Relaxed crystal structures

Ru2Si3 (Pca21), relaxed in r2SCAN:
{"group": "Pca2_1", "cell": {"a": 8.787, "b": 5.581, "c": 5.581}, "sites": [["Ru", "4a", 0.935, 0.5023, 0.237], ["Ru", "4a", 0.3087, 0.9947, 0.2588], ["Si", "4a", 0.0359, 0.8653, 0.4391], ["Si", "4a", 0.1737, 0.6818, 0.078], ["Si", "4a", 0.173, 0.3198, 0.3907]]}

Ru2Si3 (P-3m1), relaxed in r2SCAN:
{"group": "P-3m1", "cell": {"a": 4.017, "c": 4.995}, "sites": [["Ru", "2d", "1/3", "2/3", 0.1596], ["Si", "1a", 0, 0, 0], ["Si", "2d", "1/3", "2/3", 0.6374]]}
